Relaxed structures: Fd-3m Mg2GeO4(111) on C2/m NiPS3(001)

2 cells of Mg2GeO4(111) on 1 of NiPS3(001), with [1-10] along [100]; the film is strained by −0.2% and −0.3% in the plane and +0.2% along its normal. The learned potential PET-MAD placed the film on the substrate, for up to three pairs of terminations. DFT then relaxed up to 6 Å on each side of the interface, with the rest of the substrate held and the rest of the film rigid, and the same atoms of each slab alone.

The interface (16 Ge, 32 Mg, 16 Ni, 64 O, 16 P and 48 S atoms), relaxed in r2SCAN+rVV10:
192
Lattice="5.8008 0 0 0 10.0412 0 0 0 56" pbc="T T F"
S 2.509 0.794 6.685
S 5.338 2.51 6.677
S 2.509 4.227 6.685
S 5.409 5.814 6.685
S 2.437 7.531 6.677
S 5.409 9.248 6.685
P 1.52 2.51 7.127
P 4.42 7.531 7.127
Ni 4.413 0.839 8.207
Ni 4.413 4.181 8.207
Ni 1.512 5.86 8.207
Ni 1.512 9.202 8.207
P 1.505 2.51 9.286
P 4.405 7.531 9.286
S 0.516 0.794 9.729
S 3.488 2.51 9.737
S 0.516 4.227 9.729
S 3.416 5.814 9.729
S 0.587 7.531 9.737
S 3.416 9.248 9.729
S 4.422 0.794 13.014
S 1.45 2.51 13.007
S 4.422 4.227 13.014
S 1.521 5.814 13.014
S 4.35 7.531 13.007
S 1.521 9.248 13.014
P 3.433 2.51 13.457
P 0.532 7.531 13.457
Ni 0.525 0.839 14.536
Ni 0.525 4.181 14.536
Ni 3.425 5.86 14.536
Ni 3.425 9.202 14.536
P 3.418 2.51 15.616
P 0.517 7.531 15.616
S 2.429 0.794 16.058
S 5.401 2.51 16.066
S 2.429 4.227 16.058
S 5.329 5.814 16.058
S 2.5 7.531 16.066
S 5.329 9.248 16.058
S 0.534 0.794 19.344
S 3.363 2.51 19.336
S 0.534 4.227 19.344
S 3.434 5.814 19.344
S 0.462 7.531 19.336
S 3.434 9.248 19.344
P 5.345 2.51 19.787
P 2.445 7.531 19.787
Ni 2.438 0.839 20.866
Ni 2.438 4.181 20.866
Ni 5.338 5.86 20.866
Ni 5.338 9.202 20.866
P 5.331 2.51 21.945
P 2.43 7.531 21.945
S 4.342 0.794 22.388
S 1.513 2.51 22.396
S 4.342 4.227 22.388
S 1.441 5.814 22.388
S 4.413 7.531 22.396
S 1.441 9.248 22.388
S 2.452 0.791 25.687
S 5.286 2.499 25.679
S 2.459 4.208 25.681
S 5.343 5.803 25.69
S 2.378 7.517 25.667
S 5.337 9.251 25.686
P 4.358 7.526 26.13
P 1.463 2.502 26.162
Ni 4.335 0.855 27.205
Ni 4.363 4.142 27.199
Ni 1.456 5.829 27.17
Ni 1.459 9.196 27.162
P 1.477 2.548 28.343
P 4.321 7.565 28.31
S 0.445 0.803 28.723
S 0.449 4.245 28.749
S 3.352 5.8 28.692
S 0.538 7.54 28.682
S 3.452 2.518 28.781
S 3.335 9.27 28.75
Mg 0.967 8.517 31.079
Mg 2.692 5.765 31.23
Mg 5.741 1.235 31.388
O 1.708 2.526 31.69
O 2.526 7.647 31.695
O 4.02 0.178 31.783
O 5.242 7.701 31.842
O 4.917 2.838 31.906
O 1 5.202 31.867
O 4.084 5.145 32.24
O 1.097 10.018 32.15
Ge 0.588 3.623 32.503
Ge 3.863 8.603 32.465
Mg 3.316 1.916 32.74
Mg 0.624 6.681 33.116
Ge 0.896 0.053 33.892
Ge 3.718 5.11 33.925
O 3.733 8.502 34.247
O 5.247 0.929 34.323
O 2.335 0.975 34.334
O 3.639 3.401 34.346
O 0.751 3.523 34.293
O 2.232 5.984 34.339
O 0.834 8.388 34.347
O 5.159 5.982 34.486
Mg 3.765 0.143 35.481
Mg 2.25 2.612 35.527
Mg 5.142 2.61 35.469
Mg 2.28 7.631 35.511
Mg 0.824 5.14 35.569
Mg 5.182 7.658 35.564
O 0.812 1.796 36.728
O 3.718 1.788 36.72
O 2.285 4.31 36.719
O 5.171 4.291 36.728
O 0.817 6.809 36.72
O 3.713 6.817 36.728
O 2.271 9.312 36.728
O 5.186 9.331 36.719
Ge 0.828 0.121 37.326
Ge 3.728 5.142 37.326
Mg 0.822 3.466 37.915
Mg 3.723 8.486 37.915
Ge 3.718 1.79 38.503
Ge 0.818 6.811 38.503
O 0.828 0.122 39.109
O 3.734 0.115 39.101
O 2.275 2.641 39.101
O 5.161 2.622 39.109
O 0.834 5.135 39.101
O 3.729 5.143 39.109
O 2.261 7.642 39.109
O 5.175 7.662 39.101
Mg 0.823 1.793 40.293
Mg 2.272 4.303 40.293
Mg 5.172 4.302 40.293
Mg 3.723 6.813 40.293
Mg 2.272 9.322 40.293
Mg 5.173 9.323 40.293
O 5.171 0.944 41.483
O 2.285 0.963 41.474
O 0.817 3.462 41.476
O 3.713 3.47 41.483
O 2.271 5.965 41.483
O 5.186 5.984 41.474
O 0.812 8.49 41.483
O 3.718 8.483 41.476
Ge 3.728 1.795 42.082
Ge 0.828 6.816 42.082
Mg 0.822 0.119 42.67
Mg 3.723 5.139 42.67
Ge 0.818 3.463 43.258
Ge 3.718 8.484 43.258
O 0.834 1.788 43.856
O 3.729 1.796 43.864
O 2.261 4.295 43.865
O 5.175 4.315 43.856
O 0.828 6.817 43.864
O 3.734 6.809 43.856
O 2.275 9.335 43.856
O 5.161 9.316 43.865
Mg 3.739 3.465 45.032
Mg 2.314 0.952 45.058
Mg 5.189 0.969 45.093
Mg 2.235 5.98 45.084
Mg 5.162 5.971 45.051
Mg 0.833 8.486 45.081
O 2.351 2.606 46.156
O 5.171 2.647 46.211
O 0.77 5.17 46.234
O 5.179 7.63 46.212
O 0.879 0.135 46.281
O 3.757 0.143 46.267
O 3.638 5.144 46.286
O 2.239 7.64 46.292
Ge 0.88 3.443 46.701
Ge 3.726 8.488 46.718
Mg 3.715 2.032 47.609
Mg 0.519 6.77 47.626
Ge 0.97 0.196 48.071
Ge 3.502 5.122 48.071
O 1.197 3.366 48.374
O 3.84 8.401 48.485
O 2.454 0.85 48.74
O 5.385 1.075 48.676
O 3.917 3.578 48.794
O 2.07 5.903 48.758
O 4.942 5.924 48.776
O 0.846 8.591 48.757
Mg 4.04 0.005 49.3
Mg 5.677 4.215 49.297
Mg 2.376 7.643 49.307

The strained slab of Fd-3m Mg2GeO4(111) alone (16 Ge, 32 Mg and 64 O atoms), relaxed in r2SCAN+rVV10:
112
Lattice="5.8008 0 0 0 10.0412 0 0 0 32" pbc="T T F"
Mg 5.249 0.964 7.018
Mg 2.76 4.397 6.993
Mg 1.153 8.602 7.013
O 3.72 0.003 7.522
O 2.014 2.687 7.506
O 4.941 2.713 7.517
O 1 5.04 7.486
O 5.353 7.766 7.536
O 2.487 7.508 7.602
O 0.933 0.212 7.806
O 4.089 5.242 7.914
Ge 0.572 3.499 8.211
Ge 3.865 8.398 8.22
Mg 3.384 1.841 8.666
Mg 0.804 6.576 8.688
Ge 0.811 0.119 9.579
Ge 3.767 5.163 9.588
O 5.121 0.969 9.981
O 0.724 3.465 9.994
O 0.849 8.46 10.015
O 3.771 8.47 10.007
O 2.263 0.974 10.087
O 3.656 3.434 10.05
O 2.256 5.963 10.072
O 5.235 5.999 10.139
Mg 3.725 0.121 11.215
Mg 2.251 2.639 11.247
Mg 5.123 2.624 11.207
Mg 2.276 7.634 11.204
Mg 5.202 7.654 11.24
Mg 0.83 5.143 11.261
O 0.809 1.797 12.433
O 3.714 1.789 12.425
O 2.282 4.311 12.424
O 5.168 4.292 12.433
O 0.814 6.81 12.425
O 3.709 6.818 12.433
O 2.268 9.313 12.433
O 5.182 9.332 12.424
Ge 0.824 0.122 13.031
Ge 3.725 5.143 13.031
Mg 0.819 3.467 13.62
Mg 3.719 8.487 13.62
Ge 3.715 1.791 14.208
Ge 0.814 6.811 14.208
O 0.825 0.123 14.814
O 3.731 0.115 14.806
O 2.271 2.642 14.806
O 5.158 2.623 14.815
O 0.83 5.136 14.806
O 3.726 5.144 14.814
O 2.257 7.643 14.815
O 5.172 7.663 14.806
Mg 0.82 1.793 15.998
Mg 2.269 4.304 15.998
Mg 5.169 4.303 15.998
Mg 3.72 6.814 15.998
Mg 2.269 9.323 15.998
Mg 5.17 9.324 15.998
O 5.168 0.945 17.189
O 2.282 0.964 17.179
O 0.814 3.463 17.181
O 3.709 3.471 17.188
O 2.268 5.965 17.189
O 5.182 5.984 17.179
O 0.809 8.491 17.188
O 3.714 8.483 17.181
Ge 3.725 1.796 17.787
Ge 0.824 6.816 17.787
Mg 0.819 0.12 18.376
Mg 3.719 5.14 18.376
Ge 0.814 3.464 18.963
Ge 3.715 8.485 18.963
O 0.83 1.789 19.562
O 3.726 1.797 19.57
O 2.257 4.296 19.57
O 5.172 4.315 19.561
O 0.825 6.817 19.57
O 3.731 6.809 19.562
O 2.271 9.336 19.561
O 5.158 9.317 19.57
Mg 3.736 3.466 20.738
Mg 2.311 0.953 20.763
Mg 5.185 0.969 20.798
Mg 2.231 5.981 20.79
Mg 5.159 5.972 20.756
Mg 0.829 8.487 20.786
O 2.348 2.607 21.861
O 5.168 2.648 21.916
O 0.766 5.171 21.939
O 5.175 7.631 21.917
O 0.875 0.135 21.986
O 3.754 0.143 21.972
O 3.635 5.144 21.991
O 2.236 7.641 21.997
Ge 0.877 3.444 22.406
Ge 3.722 8.489 22.423
Mg 3.712 2.033 23.314
Mg 0.515 6.771 23.331
Ge 0.966 0.197 23.777
Ge 3.499 5.123 23.776
O 1.194 3.367 24.079
O 3.837 8.402 24.19
O 2.45 0.851 24.445
O 5.381 1.076 24.381
O 3.913 3.578 24.499
O 2.067 5.904 24.463
O 4.939 5.924 24.481
O 0.843 8.591 24.462
Mg 4.037 0.006 25.006
Mg 5.674 4.216 25.002
Mg 2.372 7.644 25.012

The interface (16 Ge, 32 Mg, 16 Ni, 64 O, 16 P and 48 S atoms), relaxed in r2SCAN+rVV10:
192
Lattice="5.8008 0 0 0 10.0412 0 0 0 57.6" pbc="T T F"
S 2.509 0.794 7.193
S 5.338 2.51 7.185
S 2.509 4.227 7.193
S 5.409 5.814 7.193
S 2.437 7.531 7.185
S 5.409 9.248 7.193
P 1.52 2.51 7.635
P 4.42 7.531 7.635
Ni 4.413 0.839 8.715
Ni 4.413 4.181 8.715
Ni 1.512 5.86 8.715
Ni 1.512 9.202 8.715
P 1.505 2.51 9.794
P 4.405 7.531 9.794
S 0.516 0.794 10.237
S 3.488 2.51 10.245
S 0.516 4.227 10.237
S 3.416 5.814 10.237
S 0.587 7.531 10.245
S 3.416 9.248 10.237
S 4.422 0.794 13.522
S 1.45 2.51 13.514
S 4.422 4.227 13.522
S 1.521 5.814 13.522
S 4.35 7.531 13.514
S 1.521 9.248 13.522
P 3.433 2.51 13.965
P 0.532 7.531 13.965
Ni 0.525 0.839 15.044
Ni 0.525 4.181 15.044
Ni 3.425 5.86 15.044
Ni 3.425 9.202 15.044
P 3.418 2.51 16.124
P 0.517 7.531 16.124
S 2.429 0.794 16.566
S 5.401 2.51 16.574
S 2.429 4.227 16.566
S 5.329 5.814 16.566
S 2.5 7.531 16.574
S 5.329 9.248 16.566
S 3.363 2.51 19.844
S 0.462 7.531 19.844
S 0.534 0.794 19.852
S 0.534 4.227 19.852
S 3.434 5.814 19.852
S 3.434 9.248 19.852
P 5.345 2.51 20.294
P 2.445 7.531 20.294
Ni 2.438 0.839 21.374
Ni 2.438 4.181 21.374
Ni 5.338 5.86 21.374
Ni 5.338 9.202 21.374
P 5.331 2.51 22.453
P 2.43 7.531 22.453
S 4.342 0.794 22.896
S 1.513 2.51 22.904
S 4.342 4.227 22.896
S 1.441 5.814 22.896
S 4.413 7.531 22.904
S 1.441 9.248 22.896
S 2.422 4.146 26.534
S 5.34 5.913 26.451
S 2.404 7.559 26.491
S 5.292 9.269 26.532
S 2.459 0.798 26.617
S 5.34 2.435 26.567
P 4.339 7.565 27.169
P 1.479 2.475 27.25
Ni 4.422 4.199 27.801
Ni 1.459 5.875 27.912
Ni 1.392 9.204 27.907
Ni 4.354 0.821 28.052
S 3.385 5.649 29.344
S 0.326 4.319 29.391
S 0.658 7.599 29.398
P 4.389 7.462 29.481
P 1.411 2.575 29.57
S 3.346 9.308 29.641
S 0.364 0.738 29.685
S 3.521 2.426 29.696
O 4.399 7.391 31.243
O 1.389 2.645 31.314
O 1.48 5.828 31.364
Mg 0.025 1.645 32.232
Mg 2.897 1.768 32.197
Mg 4.288 9.117 32.161
Mg 2.909 6.572 32.272
Mg 0.107 6.673 32.292
Mg 1.395 4.285 32.386
O 4.334 0.811 33.315
O 1.476 0.791 33.369
O 2.92 3.354 33.446
O 2.878 8.348 33.391
O 0.001 8.402 33.391
O 5.745 3.308 33.452
O 4.383 5.813 33.454
O 1.451 5.848 33.743
Ge 1.454 9.176 34.041
Ge 4.346 4.178 34.098
Mg 1.449 2.502 34.636
Mg 4.351 7.495 34.639
Ge 4.346 0.811 35.175
Ge 1.449 5.841 35.441
O 2.906 1.644 35.803
O 5.792 1.64 35.797
O 1.449 9.187 35.829
O 4.345 9.194 35.798
O 1.445 4.122 35.933
O 4.345 4.165 35.876
O 2.93 6.697 35.935
O 5.771 6.697 35.94
Mg 1.446 0.819 37.063
Mg 2.897 3.328 37.063
Mg 5.797 3.329 37.063
Mg 4.346 5.839 37.063
Mg 2.896 8.349 37.063
Mg 5.797 8.348 37.063
O 1.451 2.488 38.246
O 2.884 5.01 38.244
O 4.352 7.509 38.246
O 5.784 10.03 38.244
O 4.357 2.496 38.253
O 5.798 4.991 38.253
O 1.456 7.516 38.253
O 2.898 10.011 38.253
Ge 4.341 0.821 38.852
Ge 1.441 5.841 38.852
Mg 4.347 4.165 39.44
Mg 1.446 9.186 39.44
Ge 1.451 2.49 40.028
Ge 4.351 7.51 40.028
O 1.435 0.814 40.627
O 4.34 0.822 40.634
O 0.008 3.321 40.635
O 2.894 3.341 40.626
O 1.44 5.843 40.634
O 4.335 5.835 40.627
O 2.908 8.342 40.635
O 5.795 8.361 40.626
Mg 4.346 2.492 41.819
Mg 2.896 5.002 41.818
Mg 5.797 5.001 41.818
Mg 1.446 7.513 41.819
Mg 2.897 10.022 41.818
Mg 5.797 10.023 41.818
O 5.798 1.644 43.009
O 2.884 1.663 42.999
O 1.456 4.169 43.009
O 4.352 4.162 43.001
O 2.898 6.664 43.009
O 5.784 6.683 42.999
O 1.451 9.182 43.001
O 4.357 9.19 43.009
Ge 1.441 2.494 43.607
Ge 4.341 7.515 43.607
Mg 4.347 0.818 44.196
Mg 1.446 5.839 44.196
Ge 4.351 4.163 44.784
Ge 1.451 9.184 44.784
O 0.016 4.966 45.347
O 2.887 4.954 45.349
O 1.484 7.513 45.35
O 2.869 0.001 45.411
O 1.399 2.463 45.429
O 4.336 2.495 45.375
O 4.381 7.524 45.355
O 0.027 10.039 45.444
Mg 2.906 1.735 46.547
Mg 2.991 6.603 46.504
Mg 0.055 6.685 46.52
Mg 5.679 1.701 46.649
Mg 1.382 4.147 46.616
Mg 4.334 9.153 46.603
O 1.525 5.831 47.632
O 4.503 5.819 47.598
O 4.244 0.793 47.684
O 2.98 8.144 47.745
O 2.814 3.362 47.814
O 5.763 8.283 47.756
O 5.709 3.252 47.961
Ge 4.267 4.275 48.422
Ge 1.486 8.623 48.547
O 1.718 0.342 48.718
Mg 4.4 7.47 49.117
Ge 3.534 0.583 49.352
Ge 1.738 5.754 49.412
Mg 1.571 2.862 49.468
O 3.484 5.373 49.756
O 1.329 7.434 49.887
O 4.065 9.168 50.047
O 3.256 2.078 50.129
O 0.781 4.534 50.109

The strained slab of Fd-3m Mg2GeO4(111) alone (16 Ge, 32 Mg and 64 O atoms), relaxed in r2SCAN+rVV10:
112
Lattice="5.8008 0 0 0 10.0412 0 0 0 32" pbc="T T F"
O 1.454 5.819 6.486
O 4.354 7.632 6.646
O 1.454 2.381 6.692
Mg 0.024 6.657 7.418
Mg 2.882 6.658 7.42
Mg 1.454 4.2 7.463
Mg 0.106 1.696 7.788
Mg 2.803 1.696 7.787
Mg 4.354 9.049 7.812
O 4.355 0.815 8.685
O 4.355 5.802 8.714
O 2.942 3.357 8.808
O 5.767 3.358 8.807
O 1.455 0.754 8.905
O 0.048 8.342 8.855
O 2.861 8.343 8.855
O 1.454 5.814 8.974
Ge 4.355 4.214 9.441
Ge 1.454 9.13 9.525
Mg 1.455 2.601 10.024
Mg 4.356 7.397 9.979
Ge 4.355 0.82 10.589
Ge 1.456 5.841 10.682
O 2.912 1.66 11.175
O 5.799 1.662 11.171
O 4.354 4.174 11.227
O 4.354 9.195 11.159
O 1.454 4.149 11.29
O 2.923 6.686 11.267
O 5.788 6.683 11.271
O 1.453 9.188 11.293
Mg 1.453 0.821 12.428
Mg 0.003 3.332 12.428
Mg 2.904 3.331 12.428
Mg 4.353 5.842 12.428
Mg 0.004 8.351 12.428
Mg 2.904 8.352 12.428
O 1.459 2.491 13.611
O 4.364 2.499 13.618
O 0.005 4.994 13.618
O 2.891 5.013 13.609
O 1.464 7.519 13.618
O 4.359 7.512 13.611
O 2.905 10.014 13.618
O 5.791 10.033 13.609
Ge 4.349 0.824 14.216
Ge 1.448 5.844 14.216
Mg 4.354 4.168 14.805
Mg 1.454 9.189 14.805
Ge 1.458 2.492 15.393
Ge 4.359 7.513 15.393
O 1.442 0.817 15.991
O 4.348 0.825 15.999
O 0.015 3.324 16
O 2.902 3.344 15.991
O 1.447 5.846 15.999
O 4.343 5.838 15.991
O 2.915 8.345 16
O 0.001 8.364 15.991
Mg 4.353 2.495 17.183
Mg 0.004 5.004 17.183
Mg 2.904 5.005 17.183
Mg 1.453 7.516 17.183
Mg 0.003 10.026 17.183
Mg 2.904 10.025 17.183
O 0.005 1.647 18.374
O 2.891 1.665 18.364
O 1.464 4.172 18.373
O 4.359 4.164 18.366
O 2.905 6.667 18.374
O 5.791 6.686 18.364
O 1.459 9.185 18.366
O 4.364 9.193 18.373
Ge 1.448 2.497 18.972
Ge 4.349 7.518 18.972
Mg 4.354 0.821 19.561
Mg 1.454 5.842 19.561
Ge 4.359 4.166 20.148
Ge 1.458 9.187 20.148
O 4.343 2.498 20.74
O 0.024 4.969 20.712
O 2.894 4.957 20.714
O 1.491 7.516 20.714
O 4.388 7.527 20.72
O 0.034 0.001 20.808
O 2.877 0.004 20.776
O 1.406 2.466 20.794
Mg 2.914 1.738 21.912
Mg 2.999 6.606 21.869
Mg 0.062 6.688 21.885
Mg 5.687 1.703 22.014
Mg 1.389 4.15 21.981
Mg 4.342 9.155 21.968
O 4.251 0.796 23.049
O 1.532 5.833 22.997
O 4.511 5.822 22.963
O 2.987 8.146 23.11
O 5.77 8.285 23.121
O 2.822 3.365 23.179
O 5.716 3.255 23.326
Ge 4.274 4.278 23.787
Ge 1.493 8.626 23.912
O 1.725 0.345 24.083
Mg 4.408 7.473 24.482
Ge 3.541 0.586 24.717
Mg 1.578 2.865 24.833
Ge 1.745 5.757 24.776
O 3.492 5.376 25.121
O 1.336 7.437 25.252
O 4.072 9.171 25.411
O 3.264 2.081 25.494
O 0.789 4.537 25.474

The interface (16 Ge, 32 Mg, 16 Ni, 64 O, 16 P and 48 S atoms), relaxed in r2SCAN+rVV10:
192
Lattice="5.8008 0 0 0 10.0412 0 0 0 57.6" pbc="T T F"
S 2.509 0.794 6.93
S 5.338 2.51 6.922
S 2.509 4.227 6.93
S 5.409 5.814 6.93
S 2.437 7.531 6.922
S 5.409 9.248 6.93
P 1.52 2.51 7.373
P 4.42 7.531 7.373
Ni 4.413 0.839 8.452
Ni 4.413 4.181 8.452
Ni 1.512 5.86 8.452
Ni 1.512 9.202 8.452
P 1.505 2.51 9.532
P 4.405 7.531 9.532
S 0.516 0.794 9.974
S 3.488 2.51 9.982
S 0.516 4.227 9.974
S 3.416 5.814 9.974
S 0.587 7.531 9.982
S 3.416 9.248 9.974
S 4.422 0.794 13.26
S 1.45 2.51 13.252
S 4.422 4.227 13.26
S 1.521 5.814 13.26
S 4.35 7.531 13.252
S 1.521 9.248 13.26
P 3.433 2.51 13.702
P 0.532 7.531 13.702
Ni 0.525 0.839 14.782
Ni 0.525 4.181 14.782
Ni 3.425 5.86 14.782
Ni 3.425 9.202 14.782
P 3.418 2.51 15.861
P 0.517 7.531 15.861
S 2.429 0.794 16.304
S 5.401 2.51 16.312
S 2.429 4.227 16.304
S 5.329 5.814 16.304
S 2.5 7.531 16.312
S 5.329 9.248 16.304
S 0.534 0.794 19.589
S 3.363 2.51 19.581
S 0.534 4.227 19.589
S 3.434 5.814 19.589
S 0.462 7.531 19.581
S 3.434 9.248 19.589
P 5.345 2.51 20.032
P 2.445 7.531 20.032
Ni 2.438 0.839 21.111
Ni 2.438 4.181 21.111
Ni 5.338 5.86 21.111
Ni 5.338 9.202 21.111
P 5.331 2.51 22.191
P 2.43 7.531 22.191
S 4.342 0.794 22.633
S 1.513 2.51 22.641
S 4.342 4.227 22.633
S 1.441 5.814 22.633
S 4.413 7.531 22.641
S 1.441 9.248 22.633
S 2.454 0.796 25.926
S 5.277 2.505 25.921
S 2.447 4.23 25.923
S 5.356 5.81 25.912
S 2.373 7.527 25.904
S 5.345 9.258 25.913
P 4.362 7.53 26.349
P 1.461 2.512 26.382
Ni 4.351 4.181 27.435
Ni 1.455 5.863 27.443
Ni 1.447 9.2 27.428
Ni 4.35 0.839 27.453
P 4.346 7.528 28.509
P 1.44 2.514 28.552
S 0.452 0.785 28.97
S 3.436 2.517 28.992
S 0.442 4.243 28.961
S 3.362 5.811 28.965
S 0.533 7.54 28.967
S 3.339 9.235 28.956
O 4.301 0.157 31.747
O 1.063 2.582 31.695
O 1.855 5.546 31.773
O 4.838 7.305 31.933
O 1.22 9.377 32.052
Mg 5.121 1.845 32.299
Ge 5.28 8.981 32.41
Ge 1.305 4.096 32.464
Mg 2.171 7.263 32.674
O 5.274 4.344 33.041
Ge 5.026 6.096 33.257
Ge 2.011 0.41 33.392
O 3.441 1.43 33.873
O 0.548 1.319 33.996
O 0.723 6.581 34.048
O 1.981 3.881 34.141
O 3.511 6.431 34.066
O 2.248 8.896 34.203
O 5.075 8.886 34.189
Mg 4.918 0.534 35.192
Mg 3.415 2.97 35.179
Mg 2.068 5.569 35.206
Mg 0.657 2.925 35.278
Mg 3.6 8.033 35.296
Mg 0.736 8.115 35.309
O 4.943 2.213 36.392
O 0.602 4.674 36.392
O 3.555 4.673 36.371
O 2.079 2.176 36.453
O 2.126 7.197 36.458
O 5.028 7.204 36.465
O 0.63 9.762 36.468
O 3.557 9.75 36.466
Ge 2.094 0.504 37.048
Ge 4.981 5.528 37.023
Mg 2.088 3.873 37.622
Mg 4.988 8.893 37.622
Ge 4.993 2.197 38.21
Ge 2.092 7.217 38.21
O 2.082 0.529 38.816
O 4.977 0.521 38.808
O 0.635 3.048 38.808
O 3.55 3.029 38.817
O 2.076 5.542 38.808
O 4.982 5.55 38.816
O 0.649 8.049 38.817
O 3.536 8.068 38.808
Mg 2.087 2.199 40
Mg 0.638 4.71 40
Mg 3.539 4.708 40
Mg 4.988 7.22 40
Mg 0.638 9.729 40
Mg 3.538 9.73 40
O 0.625 1.37 41.181
O 3.539 1.351 41.191
O 2.093 3.869 41.183
O 4.998 3.877 41.19
O 0.639 6.371 41.191
O 3.525 6.39 41.181
O 2.098 8.897 41.19
O 4.993 8.889 41.183
Ge 4.983 2.202 41.789
Ge 2.083 7.222 41.789
Mg 2.088 0.525 42.378
Mg 4.988 5.546 42.378
Ge 2.092 3.87 42.965
Ge 4.993 8.891 42.965
O 2.076 2.195 43.564
O 4.982 2.203 43.572
O 0.649 4.702 43.572
O 3.536 4.721 43.563
O 2.082 7.223 43.572
O 4.977 7.215 43.564
O 0.635 9.742 43.563
O 3.55 9.723 43.572
Mg 0.638 1.362 44.755
Mg 3.539 1.361 44.755
Mg 4.988 3.873 44.756
Mg 0.638 6.382 44.755
Mg 3.538 6.383 44.755
Mg 2.087 8.893 44.756
O 4.988 0.542 45.894
O 4.987 5.548 45.893
O 0.653 8.052 45.911
O 3.518 8.05 45.915
O 2.087 0.52 45.958
O 0.64 3.032 46.01
O 3.53 3.033 46.006
O 2.088 5.539 46.02
Ge 4.986 8.891 46.503
Ge 2.085 3.872 46.59
Mg 4.985 2.094 47.158
Mg 2.085 7.33 47.199
Ge 2.083 0.476 47.745
Ge 4.983 5.608 47.661
O 4.987 8.92 48.214
O 4.982 3.942 48.276
O 0.592 6.398 48.319
O 3.577 6.399 48.325
O 0.669 1.332 48.375
O 3.5 1.331 48.374
O 2.083 3.879 48.501
O 2.084 8.927 48.463
Mg 0.532 2.999 49.388
Mg 3.635 2.997 49.389
Mg 2.082 5.686 49.362
Mg 4.984 0.492 49.702
Mg 0.603 8.07 49.739
Mg 3.544 8.077 49.752
O 4.985 2.306 50.487
O 2.073 7.102 50.526
O 4.976 8.915 50.68

The strained slab of Fd-3m Mg2GeO4(111) alone (16 Ge, 32 Mg and 64 O atoms), relaxed in r2SCAN+rVV10:
112
Lattice="5.8008 0 0 0 10.0412 0 0 0 32" pbc="T T F"
O 4.288 0.132 6.531
O 1.007 2.588 6.507
O 1.835 5.535 6.584
O 4.91 7.283 6.741
O 1.204 9.404 6.862
Mg 5.114 1.805 7.143
Ge 5.271 8.971 7.219
Ge 1.285 4.086 7.281
Mg 2.14 7.239 7.506
O 5.266 4.342 7.9
Ge 5.03 6.095 8.086
Ge 2.003 0.405 8.205
O 3.441 1.423 8.675
O 0.548 1.315 8.821
O 3.506 6.442 8.871
O 0.725 6.574 8.887
O 1.983 3.879 8.953
O 2.238 8.89 9.011
O 5.069 8.887 8.999
Mg 4.92 0.531 10.015
Mg 3.417 2.97 9.987
Mg 2.073 5.566 10.026
Mg 0.655 2.931 10.092
Mg 3.594 8.037 10.109
Mg 0.732 8.115 10.129
O 4.943 2.213 11.206
O 0.603 4.674 11.211
O 3.557 4.675 11.184
O 2.079 2.176 11.264
O 2.126 7.199 11.274
O 5.024 7.206 11.279
O 0.629 9.761 11.284
O 3.554 9.75 11.279
Ge 4.982 5.528 11.84
Ge 2.093 0.506 11.865
Mg 2.088 3.873 12.438
Mg 4.988 8.893 12.438
Ge 4.993 2.197 13.025
Ge 2.092 7.217 13.025
O 2.082 0.529 13.631
O 4.977 0.521 13.624
O 0.635 3.048 13.623
O 3.55 3.028 13.632
O 2.076 5.542 13.624
O 4.982 5.55 13.631
O 0.649 8.049 13.632
O 3.536 8.068 13.623
Mg 2.087 2.199 14.816
Mg 0.638 4.709 14.815
Mg 3.539 4.708 14.815
Mg 4.988 7.22 14.816
Mg 0.638 9.729 14.815
Mg 3.538 9.73 14.815
O 0.625 1.37 15.997
O 3.539 1.351 16.006
O 2.093 3.869 15.998
O 4.998 3.876 16.006
O 0.639 6.371 16.006
O 3.525 6.39 15.997
O 2.098 8.897 16.006
O 4.993 8.889 15.998
Ge 4.983 2.201 16.604
Ge 2.083 7.222 16.604
Mg 2.088 0.525 17.193
Mg 4.988 5.546 17.193
Ge 2.092 3.87 17.781
Ge 4.993 8.891 17.781
O 2.076 2.195 18.379
O 4.982 2.203 18.387
O 0.649 4.702 18.387
O 3.536 4.721 18.379
O 2.082 7.223 18.387
O 4.977 7.215 18.379
O 0.635 9.742 18.379
O 3.55 9.723 18.387
Mg 0.638 1.362 19.571
Mg 3.539 1.361 19.571
Mg 4.988 3.873 19.571
Mg 0.638 6.382 19.571
Mg 3.538 6.383 19.571
Mg 2.087 8.893 19.571
O 4.988 0.542 20.709
O 4.987 5.548 20.708
O 0.653 8.052 20.727
O 3.518 8.05 20.73
O 2.087 0.52 20.774
O 0.64 3.032 20.825
O 3.53 3.033 20.821
O 2.088 5.538 20.836
Ge 4.986 8.891 21.319
Ge 2.085 3.872 21.405
Mg 4.985 2.094 21.973
Mg 2.085 7.33 22.014
Ge 4.983 5.608 22.476
Ge 2.083 0.476 22.56
O 4.987 8.92 23.03
O 4.982 3.942 23.091
O 0.592 6.397 23.134
O 3.577 6.399 23.14
O 0.669 1.332 23.19
O 3.5 1.331 23.189
O 2.083 3.879 23.316
O 2.084 8.927 23.279
Mg 0.532 2.999 24.203
Mg 3.635 2.997 24.204
Mg 2.082 5.685 24.177
Mg 4.984 0.491 24.517
Mg 0.603 8.07 24.554
Mg 3.544 8.076 24.567
O 4.985 2.306 25.302
O 2.073 7.102 25.342
O 4.976 8.915 25.495
